Relaxed structures from a DFT study of one Pd atom on free-standing monolayer 1H-TaS2 with one S vacancy in the upper face

They can include metastable forms and reference structures, such as a clean host or a free molecule. Learned potentials proposed many of the starting structures, and made any amorphous part.

A slab (PdS31Ta16), relaxed in rev-vdW-DF2:
48
Lattice="13.3021 0 0 -6.6511 11.52 0 0 0 17" pbc="T T F"
S 1.603 2.859 6.924
S 4.962 2.871 6.882
S 8.258 2.873 6.883
S 11.632 2.863 6.925
S -0.037 5.718 6.902
S 3.285 5.744 6.929
S 6.612 5.728 6.881
S 9.94 5.741 6.935
S -1.718 8.632 6.902
S 1.647 8.633 6.903
S 4.942 8.643 6.924
S 8.286 8.645 6.928
S -3.377 11.482 6.928
S -0.036 11.501 6.935
S 3.301 11.476 6.924
Pd 6.626 11.49 7.041
Ta 4.951 0.999 8.476
Ta 8.286 1.007 8.475
Ta -0.028 3.832 8.5
Ta 3.338 3.795 8.473
Ta 6.605 3.827 8.472
Ta 9.888 3.781 8.474
Ta -1.671 6.715 8.464
Ta 1.601 6.715 8.464
Ta 5 6.672 8.473
Ta 8.227 6.673 8.475
Ta -0.035 9.55 8.464
Ta -3.344 9.571 8.499
Ta 3.285 9.57 8.5
Ta 1.888 1.094 8.595
Ta 11.343 1.091 8.582
Ta 6.613 9.277 8.595
S 6.616 11.501 9.488
S -0.037 5.746 10.045
S 3.283 5.746 10.006
S 9.943 5.742 10.001
S -1.693 8.618 10.046
S 1.622 8.619 10.045
S -0.035 11.499 10.002
S 1.643 2.943 10.118
S 4.974 2.879 10.064
S 8.245 2.88 10.064
S 11.589 2.939 10.108
S 6.611 5.713 10.064
S 4.89 8.566 10.119
S 8.339 8.569 10.114
S -3.286 11.474 10.114
S 3.214 11.475 10.109

A slab (PdS31Ta16), relaxed in rev-vdW-DF2:
48
Lattice="13.3021 0 0 -6.6511 11.52 0 0 0 17" pbc="T T F"
S 13.299 0.002 6.937
S -1.649 2.91 6.892
S 1.651 2.915 6.892
S 4.988 2.881 6.914
S 8.304 2.886 6.924
S -3.322 5.766 6.946
S 0 5.777 6.893
S 3.315 5.766 6.939
S 6.65 5.761 6.912
S -4.958 8.639 6.889
S -1.653 8.634 6.901
S 1.648 8.632 6.894
S 4.952 8.633 6.891
S -3.31 11.494 6.889
S -0.003 11.514 6.947
S 3.307 11.493 6.892
Ta 1.731 1.007 8.408
Ta 11.563 1.004 8.416
Ta 6.645 9.517 8.406
Ta 4.977 0.983 8.485
Ta 8.323 0.975 8.486
Ta 3.344 3.837 8.486
Ta 9.968 3.826 8.486
Ta -0.001 3.891 8.468
Ta 6.636 3.851 8.49
Ta -1.617 6.735 8.489
Ta 1.626 6.74 8.489
Ta 5.001 6.705 8.486
Ta 8.289 6.717 8.484
Ta -3.288 9.579 8.466
Ta 0.008 9.553 8.489
Ta 3.282 9.576 8.468
S -1.626 2.862 10.03
S 1.628 2.863 10.026
S -3.323 5.766 10.029
S 3.315 5.767 10.037
S -4.992 8.683 10.025
S 4.986 8.678 10.025
S -3.365 11.502 10.026
S -0.004 11.515 10.029
S 3.359 11.497 10.03
S 4.982 2.877 10.062
S 8.308 2.883 10.053
S -0.001 5.756 10.074
S 6.65 5.767 10.063
S -1.674 8.646 10.065
S 1.666 8.643 10.073
Pd -6.645 11.516 10.111

A slab (PdS31Ta16), relaxed in rev-vdW-DF2:
48
Lattice="13.3021 0 0 -6.6511 11.52 0 0 0 17" pbc="T T F"
S 5.001 2.905 6.936
S 8.272 2.906 6.936
S -1.687 2.967 6.889
S 1.669 2.968 6.882
S 6.637 5.739 6.935
S -4.936 8.595 6.885
S 4.916 8.593 6.881
S -3.26 11.501 6.887
S 3.241 11.5 6.891
S 6.642 0.006 6.998
S -0.01 5.773 6.954
S 3.309 5.771 6.995
S 9.97 5.769 6.997
S -1.666 8.644 6.954
S 1.648 8.646 6.955
S 13.293 0.007 7.509
Ta 1.913 1.12 8.407
Ta 11.371 1.119 8.416
Ta 6.641 9.304 8.404
Ta 4.977 1.026 8.525
Ta 8.312 1.033 8.525
Ta 3.365 3.82 8.527
Ta 9.915 3.81 8.524
Ta -0.002 3.858 8.499
Ta 6.632 3.854 8.528
Ta -1.645 6.742 8.535
Ta 1.628 6.742 8.536
Ta 5.028 6.699 8.527
Ta 8.254 6.7 8.524
Ta -3.317 9.597 8.501
Ta -0.009 9.578 8.536
Ta 3.311 9.596 8.5
Pd 6.651 11.517 9.959
S 6.642 0.008 10.065
S -1.645 2.89 10.074
S 1.628 2.885 10.076
S 4.989 2.898 10.119
S 8.285 2.899 10.115
S -0.011 5.745 10.097
S 3.312 5.77 10.07
S 6.639 5.754 10.119
S 9.967 5.768 10.065
S -4.989 8.671 10.071
S -1.691 8.658 10.098
S 1.673 8.66 10.097
S 4.969 8.67 10.076
S -3.351 11.507 10.072
S 3.329 11.503 10.075

A slab (PdS31Ta16), relaxed in rev-vdW-DF2:
48
Lattice="13.3021 0 0 -6.6511 11.52 0 0 0 17" pbc="T T F"
S 8.131 2.711 6.147
S -3.245 5.927 6.192
S 4.908 8.517 6.267
S -4.941 8.576 6.258
S 3.255 11.414 6.311
S 3.377 0.007 6.386
S 4.922 2.841 6.444
S 6.609 5.698 6.35
S 1.631 8.517 6.424
S -1.604 8.61 6.391
S -0.049 11.443 6.389
S 3.268 5.669 6.495
S -6.434 11.446 6.454
S 1.548 2.919 6.666
S -0.007 5.547 6.692
S 11.656 2.811 7.328
Ta 9.577 3.998 7.428
Ta 6.596 9.424 7.695
Pd 11.779 0.361 7.888
Ta 8.264 0.824 7.882
Ta 8.259 6.695 7.866
Ta -3.304 9.558 7.916
Ta 3.277 9.561 7.892
Ta 1.832 0.937 7.972
Ta 5.028 0.943 8.007
Ta 6.611 3.788 7.952
Ta 4.998 6.643 7.963
Ta -1.66 6.765 7.998
Ta 0.013 9.556 7.999
Ta 3.363 3.81 8.11
Ta 1.695 6.702 8.09
Ta 0.136 3.873 8.607
S 8.403 2.873 9.41
S 9.96 5.658 9.363
S 5.02 8.676 9.42
S 8.248 8.669 9.398
Ta 10.733 2.314 9.492
S 6.68 5.751 9.502
S 10.09 0.021 9.635
S 5.073 2.838 9.606
S 3.39 5.757 9.624
S -1.689 8.652 9.553
S 1.717 8.672 9.573
S -3.323 11.423 9.556
S 0.07 11.503 9.556
S 1.867 2.695 9.778
S -0.029 5.955 9.766
S -0.999 3.171 10.853

A slab (PdS31Ta16), relaxed in rev-vdW-DF2:
48
Lattice="13.3021 0 0 -6.6511 11.52 0 0 0 17" pbc="T T F"
S 4.983 2.877 6.938
S 8.309 2.883 6.947
S -0.001 5.756 6.927
S 6.65 5.767 6.937
S -1.673 8.645 6.935
S 1.666 8.643 6.928
Pd -6.649 11.518 6.889
S -1.627 2.862 6.973
S 1.628 2.864 6.974
S -3.323 5.766 6.971
S 3.315 5.767 6.964
S -4.993 8.682 6.974
S 4.985 8.679 6.975
S -3.365 11.502 6.973
S -0.003 11.514 6.971
S 3.359 11.497 6.972
Ta 4.978 0.981 8.516
Ta 8.321 0.976 8.515
Ta 3.344 3.836 8.514
Ta 6.637 3.85 8.511
Ta 9.967 3.827 8.516
Ta -0.001 3.891 8.533
Ta -1.618 6.736 8.512
Ta 1.626 6.74 8.512
Ta 5.002 6.706 8.515
Ta 8.29 6.717 8.516
Ta -3.288 9.578 8.534
Ta 0.007 9.553 8.512
Ta 3.282 9.575 8.533
Ta 1.731 1.007 8.591
Ta 11.563 1.004 8.588
Ta 6.645 9.517 8.592
S 13.299 0.002 10.064
S -1.649 2.911 10.109
S 1.651 2.914 10.109
S 4.988 2.881 10.086
S 8.304 2.885 10.078
S -3.322 5.766 10.056
S -0.001 5.777 10.107
S 3.315 5.766 10.061
S 6.65 5.76 10.088
S -4.958 8.639 10.111
S -1.654 8.634 10.101
S 1.648 8.632 10.106
S 4.952 8.633 10.109
S -3.311 11.494 10.11
S -0.004 11.514 10.055
S 3.305 11.492 10.11

A slab (PdS31Ta16), relaxed in rev-vdW-DF2:
48
Lattice="13.3021 0 0 -6.6511 11.52 0 0 0 17" pbc="T T F"
S -0.001 0.742 6.319
S -1.776 3.139 6.858
S 1.771 3.132 6.869
S -3.253 11.438 6.928
S 3.239 11.443 6.923
S 6.646 0.018 7.021
S 0.002 5.936 6.995
S 5.018 2.865 7.113
S 8.282 2.87 7.113
S 3.422 5.871 7.128
S 9.875 5.874 7.122
S -1.699 8.656 7.098
S 1.694 8.658 7.097
S 6.651 5.753 7.238
S 5.074 8.63 7.438
S 8.22 8.633 7.438
Pd 6.644 10.517 7.918
Ta 1.671 1.048 8.122
Ta 11.628 1.053 8.101
Ta -0.005 3.969 8.426
Ta 4.996 0.903 8.614
Ta 8.291 0.907 8.612
Ta 3.365 3.915 8.613
Ta 9.947 3.923 8.609
Ta -1.691 6.709 8.639
Ta 1.689 6.718 8.641
Ta -0.001 9.634 8.608
Ta 6.649 3.853 8.741
Ta -3.287 9.604 8.728
Ta 3.287 9.616 8.726
Ta 5.034 6.6 8.89
Ta 8.272 6.604 8.889
Ta 6.648 8.852 9.672
S -1.565 2.735 9.903
S 1.563 2.74 9.911
S 3.103 0.101 10.033
S 10.189 0.109 10.026
S 0.001 5.713 10.147
S 6.649 0.012 10.202
S 4.925 2.795 10.193
S 8.378 2.799 10.188
S -1.595 8.64 10.214
S 1.595 8.644 10.213
S -3.228 5.673 10.304
S 3.224 5.674 10.302
S 6.653 5.589 10.465
S -4.615 8.521 10.681
S 4.61 8.519 10.681

A slab (PdS31Ta16), relaxed in rev-vdW-DF2:
48
Lattice="13.3021 0 0 -6.6511 11.52 0 0 0 17" pbc="T T F"
S -0.025 0.871 6.494
Pd 6.684 10.208 6.7
S 1.763 3.043 7.113
S 11.531 3.044 7.138
S -3.306 11.502 7.081
S 3.305 11.512 7.095
S 6.651 0.03 7.172
S -0.008 5.847 7.17
S 3.402 5.797 7.244
S 9.896 5.795 7.25
S -1.653 8.629 7.198
S 1.653 8.636 7.205
S 5.005 2.877 7.263
S 8.287 2.882 7.266
S 6.652 5.749 7.284
S -4.947 8.584 7.296
S 4.961 8.601 7.294
Ta 1.535 0.969 8.423
Ta 11.759 0.97 8.459
Ta 0.007 3.881 8.663
Ta -0.013 9.644 8.745
Ta 4.967 0.91 8.751
Ta 8.327 0.917 8.754
Ta 3.353 3.893 8.805
Ta 9.928 3.893 8.816
Ta -1.697 6.703 8.768
Ta 1.695 6.696 8.761
Ta -3.291 9.617 8.76
Ta 3.304 9.616 8.756
Ta 6.644 3.87 8.87
Ta 5.05 6.665 8.899
Ta 8.257 6.66 8.909
Ta 6.66 9.332 9.066
S 3.102 0.034 10.19
S 10.176 0.034 10.202
S 1.592 2.732 10.156
S 11.702 2.746 10.165
S 6.647 0.001 10.333
S -0.005 5.743 10.295
S -1.645 8.644 10.32
S 1.643 8.645 10.307
S 4.947 2.804 10.35
S 8.337 2.808 10.357
S -3.294 5.757 10.416
S 3.29 5.754 10.404
S 6.645 5.717 10.506
S -4.886 8.659 10.494
S 4.889 8.66 10.486

A slab (S31Ta16), relaxed in rev-vdW-DF2:
47
Lattice="13.3021 0 0 -6.6511 11.52 0 0 0 17" pbc="T T F"
S 1.674 2.9 6.891
S 5.007 2.866 6.929
S 8.284 2.865 6.93
S 11.624 2.895 6.903
S 0 5.717 6.948
S 6.645 5.703 6.929
S -1.669 8.612 6.948
S 1.673 8.613 6.948
S 4.95 8.572 6.891
S 8.348 8.573 6.894
S -3.278 11.476 6.894
S 3.277 11.478 6.904
S 3.324 5.729 6.989
S 9.973 5.726 6.991
S 0 11.493 6.991
S 6.649 11.489 7.619
Ta 4.971 0.986 8.517
Ta 8.334 0.99 8.52
Ta 1.923 1.081 8.459
Ta 11.377 1.08 8.479
Ta 0.003 3.801 8.503
Ta 3.361 3.767 8.52
Ta 6.647 3.811 8.518
Ta 9.933 3.76 8.52
Ta -1.635 6.699 8.522
Ta 1.637 6.703 8.524
Ta 5.042 6.678 8.52
Ta 8.255 6.674 8.517
Ta 6.649 9.266 8.459
Ta 0.004 9.539 8.522
Ta -3.323 9.567 8.499
Ta 3.333 9.569 8.503
S 1.64 2.847 10.095
S -1.643 2.856 10.098
S 5.001 2.862 10.108
S 8.289 2.862 10.109
S 0 5.704 10.087
S 3.325 5.729 10.055
S 6.646 5.711 10.108
S 9.972 5.728 10.051
S -4.979 8.63 10.088
S -1.682 8.619 10.083
S 1.683 8.62 10.087
S 4.978 8.629 10.094
S -3.34 11.469 10.088
S -0.002 11.493 10.051
S 3.329 11.467 10.098
